Relaxed surfaces of BaSnAs2 (I4/mcm)

Miller indices refer to the conventional cell with roughly a = 8.0 Å, c = 6.9 Å. A slab's termination, or an adsorbate's site, needn't be the most stable one. Unless it was free, the lattice is the bulk crystal's, which may come from another functional.

A (110) slab (24 As, 12 Ba and 12 Sn atoms), relaxed in r2SCAN+rVV10:
48
Lattice="7.0606 0 0 0 11.2862 0 0 0 32.7292" pbc="T T F"
Ba 1.765 0 8.362
Ba 1.765 5.643 8.362
As 0.179 2.822 8.697
As 3.351 8.465 8.697
Sn 5.42 2.822 10.608
Sn 5.171 8.465 10.608
As 3.648 0.853 10.72
As 3.648 4.79 10.72
As 6.943 6.496 10.72
As 6.943 10.433 10.72
Sn 1.863 2.822 10.805
Sn 1.667 8.465 10.805
As 0.006 2.822 12.705
As 3.524 8.465 12.705
Ba 1.765 0 13.509
Ba 1.765 5.643 13.509
Ba 5.295 0 13.577
Ba 5.295 5.643 13.577
As 3.544 2.822 14.366
As 7.047 8.465 14.366
As 0.03 0.824 16.365
Sn 1.79 2.822 16.365
Sn 5.316 2.822 16.365
As 0.03 4.819 16.365
As 3.5 6.468 16.365
Sn 1.741 8.465 16.365
Sn 5.274 8.465 16.365
As 3.5 10.462 16.365
As 3.544 2.822 18.363
As 7.047 8.465 18.363
Ba 1.765 0 19.22
Ba 5.295 0 19.153
Ba 1.765 5.643 19.22
Ba 5.295 5.643 19.153
As 0.006 2.822 20.025
As 3.524 8.465 20.025
Sn 1.863 2.822 21.924
Sn 1.667 8.465 21.924
As 3.648 0.853 22.009
As 3.648 4.79 22.009
As 6.943 6.496 22.009
As 6.943 10.433 22.009
Sn 5.42 2.822 22.121
Sn 5.171 8.465 22.121
As 0.179 2.822 24.032
As 3.351 8.465 24.032
Ba 1.765 0 24.367
Ba 1.765 5.643 24.367

A (110) slab (12 As, 6 Ba and 6 Sn atoms), relaxed in r2SCAN+rVV10 with the first 8 atoms held:
24
Lattice="6.6564 0 0 -2.9117 5.9858 0 0 0 30.7308" pbc="T T F"
Sn 3.328 0 13.543
As 5.959 0.437 13.543
As 2.57 2.556 13.543
Sn -1.456 2.993 13.543
As -0.52 4.489 15.542
Ba 0.936 1.496 16.365
Ba 2.809 4.489 16.365
As 4.264 1.496 17.188
As 1.245 3.386 7.83
As -2.284 5.593 7.83
Sn -1.366 3.137 7.973
Sn 0.326 5.842 7.973
As 4.264 1.496 9.826
Ba 0.936 1.496 10.763
Ba 2.809 4.489 10.763
As -0.52 4.489 11.541
As 1.192 3.419 19.105
As -2.231 5.56 19.105
Sn -1.45 3.002 19.229
Sn 0.411 5.977 19.229
As 4.264 1.496 21.26
Ba 0.936 1.496 21.804
Ba 2.809 4.489 21.804
As -0.52 4.489 22.469

A (100) slab (12 As, 6 Ba and 6 Sn atoms), relaxed in r2SCAN+rVV10:
24
Lattice="7.0606 0 0 0 7.9805 0 0 0 26.6067" pbc="T T F"
As 3.53 2.519 7.878
As 0 5.461 7.878
Sn 1.765 3.99 9.187
Sn 5.295 3.99 9.187
Ba 1.765 0 9.444
Ba 5.295 0 9.444
As 0 2.575 10.645
As 3.53 5.405 10.645
As 3.53 1.43 11.913
As 0 6.551 11.913
Sn 1.765 0 13.303
Sn 5.295 0 13.303
Ba 1.765 3.99 13.303
Ba 5.295 3.99 13.303
As 0 1.43 14.694
As 3.53 6.551 14.694
As 3.53 2.575 15.962
As 0 5.405 15.962
Ba 1.765 0 17.163
Ba 5.295 0 17.163
Sn 1.765 3.99 17.42
Sn 5.295 3.99 17.42
As 0 2.519 18.728
As 3.53 5.461 18.728

A (211) slab (16 As, 8 Ba and 8 Sn atoms), relaxed in r2SCAN+rVV10:
32
Lattice="6.6564 0 0 -1.0393 10.6048 0 0 0 26.9482" pbc="T T F"
Ba 3.117 7.115 7.988
As 0.583 1.083 8.071
Sn 3.089 1.642 8.326
As -0.376 7.227 8.568
As 4.118 3.884 8.686
As 3.01 10.028 9.285
Ba 0.865 4.316 9.508
Sn 0.361 9.603 9.466
Ba 5.701 1.772 11.083
Sn 5.288 7.024 11.081
As 2.646 6.69 11.26
As 2.369 2.174 11.803
As -0.523 9.366 11.979
As 5.985 4.859 12.444
Sn 3.339 4.503 12.641
Ba 2.788 9.819 12.683
Sn 1.445 1.972 14.307
Ba 0.957 7.26 14.265
As 5.456 1.616 14.504
As 4.268 7.713 14.969
As 2.415 4.301 15.145
As 1.099 10.389 15.688
Ba 5.74 4.702 15.865
Sn 5.113 10.055 15.868
Ba 3.919 2.158 17.44
Sn 3.384 7.476 17.482
As 0.734 7.051 17.663
As 0.666 2.591 18.262
As 4.12 9.852 18.38
Sn 1.695 4.833 18.622
As 4.201 5.392 18.877
Ba 0.628 9.964 18.961

A (112) slab (16 As, 8 Ba and 8 Sn atoms), relaxed in r2SCAN+rVV10:
32
Lattice="6.6564 0 0 0 11.2862 0 0 0 27.7716" pbc="T T F"
As 2.524 2.822 8.681
Sn 4.796 8.465 8.695
Ba 2.656 5.835 9.291
Ba 2.656 11.094 9.291
As 6.175 6.442 9.569
As 6.175 10.487 9.569
As 4.216 2.822 10.503
Sn 0.487 2.822 10.573
Sn 0.457 8.465 11.037
As 3.077 8.465 11.393
As 1.246 0.828 12.262
As 1.246 4.815 12.262
Ba 4.569 0.015 12.431
Ba 4.569 5.628 12.431
As 6.357 8.465 13.544
Sn 2.24 2.822 13.701
Sn 2.338 8.465 14.07
As 4.877 2.822 14.228
Ba 0.009 5.659 15.34
Ba 0.009 11.271 15.34
As 3.332 6.471 15.51
As 3.332 10.458 15.51
As 1.501 2.822 16.379
Sn 4.121 2.822 16.735
Sn 4.09 8.465 17.199
As 0.362 8.465 17.269
As 5.059 0.799 18.202
As 5.059 4.844 18.202
Ba 1.922 0.192 18.481
Ba 1.922 5.451 18.481
Sn 6.438 2.822 19.076
As 2.054 8.465 19.091

A (111) slab (40 As, 20 Ba and 20 Sn atoms), relaxed in r2SCAN+rVV10:
80
Lattice="10.6556 0 0 1.2985 19.1471 0 0 0 26.8204" pbc="T T F"
As 7.092 0.726 7.992
Sn 7.989 4.886 8.409
As 8.565 11.256 8.488
As 2.546 1.637 8.651
As 8.31 17.595 8.73
Ba 8.663 14.356 8.849
Ba 10.312 0.344 8.855
Ba 2.68 4.739 9.012
Ba 5.891 9.664 8.961
Sn 9.882 9.067 9.144
Sn 4.993 1.415 9.336
As 5.326 13.309 9.292
As 10.14 3.684 9.424
Sn 3.262 14.683 9.421
As 7.764 7.275 9.935
As 5.788 4.069 10.031
As 0.934 13.723 10.095
As 3.023 17.164 10.141
As 3.224 7.894 10.524
As 9.503 17.708 10.866
Sn 5.476 6.501 11.1
Ba 3.133 11.29 11.105
Sn 8.505 11.386 11.144
Ba 6.231 16.264 11.144
Ba 8.057 1.99 11.235
Ba 10.724 6.285 11.207
Sn 2.429 1.744 11.342
Sn 11.547 16.087 11.304
As 10.639 9.928 11.603
As 4.747 0.459 11.775
As 6.228 10.417 12.187
As 8.385 13.861 12.218
As 2.397 4.191 12.381
As 0.242 0.809 12.478
As 3.896 14.229 12.877
As 8.585 4.638 13.094
Sn 6.141 12.852 13.213
Sn 3.071 8.006 13.254
Ba 8.437 8.072 13.327
Ba 11.391 12.768 13.37
Ba 5.465 3.206 13.493
Ba 3.809 17.658 13.451
Sn 10.831 3.273 13.566
Sn 9.06 17.574 13.608
As 5.317 6.64 13.726
As 11.304 16.197 13.943
As 3.005 10.469 14.342
As 0.849 7.087 14.439
As 7.674 0.861 14.633
As 6.816 16.565 14.603
As 9.155 10.82 15.045
As 3.263 1.351 15.218
Sn 0.818 9.534 15.478
Sn 3.653 14.339 15.517
Ba 3.178 4.993 15.613
Ba 5.845 9.289 15.585
Sn 8.426 4.778 15.721
Ba 8.97 14.161 15.676
Sn 6.695 19.04 15.676
Ba 1.412 19.136 15.715
As 5.697 12.718 15.954
As 10.678 3.385 16.297
As 1.522 13.261 16.679
As 3.611 16.702 16.726
As 8.114 7.21 16.789
As 6.137 4.004 16.885
As 3.761 7.594 17.396
Sn 1.283 15.743 17.4
Sn 8.909 9.863 17.485
As 9.874 17.117 17.529
Sn 4.02 2.212 17.676
Ba 0.566 6.539 17.808
Ba 8.011 1.615 17.859
Ba 3.589 10.935 17.965
Ba 6.537 16.069 17.971
As 6.89 12.83 18.09
As 0.7 9.642 18.17
As 5.337 0.022 18.332
Sn 5.913 6.392 18.411
As 6.81 10.553 18.828
